Relaxed structures: NaNbO3/CaZrO3 on GdScO3(001)

Each layer is strained to the substrate's lattice, and an alloy is one ordered cell. In a superlattice, the layers' middles were held while the interfaces relaxed.

Bulk NaNbO3, strained in its (001) plane, started from a⁻a⁻c⁻ tilts (NaNbO3), relaxed in r2SCAN:
{"group": "Imma", "cell": {"a": 5.601, "b": 7.722, "c": 5.601}, "sites": [["Na", "4e", 0, 0.25, 0.4911], ["Nb", "4a", 0, 0, 0], ["O", "4e", 0, 0.25, 0.9256], ["O", "8g", 0.25, 0.038, 0.25]]}

Bulk CaZrO3, strained in its (001) plane, started from a⁻a⁻c⁺ tilts (CaZrO3), relaxed in r2SCAN:
{"group": "Pnma", "cell": {"a": 5.601, "b": 8.083, "c": 5.601}, "sites": [["Ca", "4c", 0.047, 0.75, 0.489], ["O", "4c", 0.0396, 0.25, 0.1051], ["O", "8d", 0.1963, 0.0569, 0.6958], ["Zr", "4a", 0, 0, 0]]}

Bulk CaZrO3, strained in its (001) plane, started from a⁻a⁻c⁻ tilts (CaZrO3), relaxed in r2SCAN:
{"group": "C2/c", "cell": {"a": 9.916, "b": 5.601, "c": 5.601, "beta": 124.23}, "sites": [["Ca", "4e", 0, 0.2412, 0.75], ["O", "4e", 0, 0.1683, 0.25], ["O", "8f", 0.211, 0.435, 0.7761], ["Zr", "4d", 0.25, 0.25, 0.5]]}

A superlattice of the two layers (11 Ca, 13 Na, 13 Nb, 72 O and 11 Zr atoms), relaxed in r2SCAN:
120
Lattice="5.601 0 0 0 5.601 0 0 0 47.3455" pbc="T T T"
Nb 2.76 2.809 0.009
Zr 0.04 5.59 0.021
O 3.95 1.3 0.461
O 4.395 4.021 0.484
O 0.561 0.23 2.031
Ca 5.544 2.571 1.969
O 2.269 3.007 1.986
Ca 2.854 5.365 1.959
O 3.878 1.085 3.579
O 4.525 3.885 3.588
Zr 5.589 0.012 4.048
Zr 2.818 2.807 4.047
O 1.108 1.698 4.499
O 1.697 4.493 4.486
Ca 2.73 0.264 6.052
O 3.394 2.581 6.055
Ca 0.071 3.068 6.053
O 5.008 5.382 6.061
O 1.096 1.701 7.623
O 1.704 4.502 7.623
Zr 0 0 8.083
Zr 2.8 2.8 8.083
O 3.897 1.099 8.542
O 4.505 3.9 8.542
O 0.589 0.222 10.103
Ca 5.539 2.537 10.103
O 2.212 3.022 10.103
Ca 2.862 5.338 10.103
O 3.897 1.099 11.664
O 4.505 3.9 11.664
Zr 0 0 12.124
Zr 2.8 2.8 12.124
O 1.096 1.701 12.584
O 1.704 4.502 12.584
Ca 2.739 0.263 14.144
O 3.389 2.579 14.144
Ca 0.062 3.064 14.144
O 5.012 5.379 14.144
O 1.103 1.688 15.693
O 1.689 4.488 15.693
Zr 5.598 0.003 16.167
Zr 2.795 2.799 16.168
O 3.893 1.097 16.623
O 4.491 3.907 16.653
O 0.594 0.217 18.192
O 2.201 3.019 18.189
Ca 2.878 5.333 18.214
Ca 5.504 2.552 18.251
O 3.918 1.153 19.706
O 4.452 3.942 19.83
Zr 0.027 0.015 20.19
Zr 2.745 2.778 20.194
O 0.987 1.79 20.607
O 1.672 4.5 20.641
Na 2.749 0.194 22.243
Ca 0.028 3.094 22.219
O 3.291 2.581 22.285
O 5.129 5.426 22.298
O 1.134 1.57 23.848
O 1.582 4.297 23.823
Nb 2.831 2.923 24.141
Nb 5.522 0.148 24.161
O 4.405 3.919 24.412
O 3.978 1.132 24.506
O 2.419 2.759 26.093
O 0.401 5.49 26.085
Na 2.711 0.099 26.206
Na 5.576 2.945 26.175
O 4.379 1.545 27.736
O 4.059 4.345 27.751
Nb 5.443 0.024 27.982
Nb 2.642 2.787 28.048
O 1.577 1.223 28.269
O 1.261 4.025 28.313
O 5.222 0.005 29.949
O 3.207 2.799 29.954
Na 5.572 2.813 30.003
Na 2.73 5.581 29.983
O 1.312 1.487 31.605
O 1.488 4.287 31.605
Nb 0 0 31.888
Nb 2.8 2.8 31.888
O 4.113 1.314 32.171
O 4.289 4.114 32.171
O 0.403 0.038 33.82
Na 5.558 2.728 33.82
O 2.397 2.839 33.82
Na 2.844 5.529 33.82
O 4.113 1.314 35.469
O 4.289 4.114 35.469
Nb 0 0 35.752
Nb 2.8 2.8 35.752
O 1.312 1.487 36.036
O 1.488 4.287 36.036
Na 2.757 0.072 37.684
O 3.204 2.762 37.684
Na 0.043 2.873 37.684
O 5.198 5.563 37.684
O 1.269 1.553 39.33
O 1.57 4.348 39.336
Nb 2.648 2.808 39.583
Nb 5.443 5.572 39.656
O 4.059 1.239 39.895
O 4.376 4.039 39.905
O 0.398 0.076 41.541
Na 5.596 2.662 41.534
O 2.41 2.858 41.549
Na 2.814 5.468 41.538
O 4.022 1.223 43.196
O 4.372 4.004 43.187
Nb 2.975 2.774 43.438
Nb 0.176 0.018 43.523
O 1.573 4.362 43.745
O 1.238 1.56 43.769
Na 2.873 0.09 45.323
Na 0.062 2.951 45.325
O 3.208 2.738 45.436
O 5.176 5.499 45.358
O 1.137 1.819 47.119
O 1.789 4.549 47.117
